Relaxed crystal structures

YNiSi2 (Cmcm), relaxed in PBEsol:
{"group": "Cmcm", "cell": {"a": 3.954, "b": 16.258, "c": 3.941}, "sites": [["Y", "4c", 0, 0.1058, 0.25], ["Ni", "4c", 0, 0.322, 0.25], ["Si", "4c", 0, 0.4597, 0.25], ["Si", "4c", 0, 0.7498, 0.25]]}

YNiPt2 (R-3m), relaxed in r2SCAN:
{"group": "R-3m", "cell": {"a": 5.367, "c": 24.519}, "sites": [["Y", "3a", 0, 0, 0], ["Y", "6c", 0, 0, 0.1402], ["Ni", "3b", 0, 0, 0.5], ["Ni", "6c", 0, 0, 0.3332], ["Pt", "18h", 0.5006, 0.4994, 0.0828]]}

YNiPt2 (P63/mmc), relaxed in r2SCAN:
{"group": "P6_3/mmc", "cell": {"a": 4.301, "c": 9.051}, "sites": [["Y", "2c", "1/3", "2/3", 0.25], ["Ni", "2a", 0, 0, 0], ["Pt", "4f", "1/3", "2/3", 0.5708]]}

YNiB2 (Pnma), relaxed in r2SCAN:
{"group": "Pnma", "cell": {"a": 5.959, "b": 5.181, "c": 6.061}, "sites": [["Y", "4c", 0.0181, 0.25, 0.6598], ["Ni", "4c", 0.1841, 0.25, 0.1714], ["B", "8d", 0.3742, 0.0868, 0.4564]]}

YNiSi2 (Immm), relaxed in r2SCAN:
{"group": "Immm", "cell": {"a": 4.063, "b": 15.457, "c": 8.249}, "sites": [["Y", "4i", 0, 0, 0.2562], ["Y", "4h", 0, 0.2044, 0.5], ["Ni", "8l", 0, 0.3507, 0.2511], ["Si", "8l", 0, 0.1941, 0.1543], ["Si", "4g", 0, 0.4248, 0], ["Si", "4h", 0, 0.4183, 0.5]]}
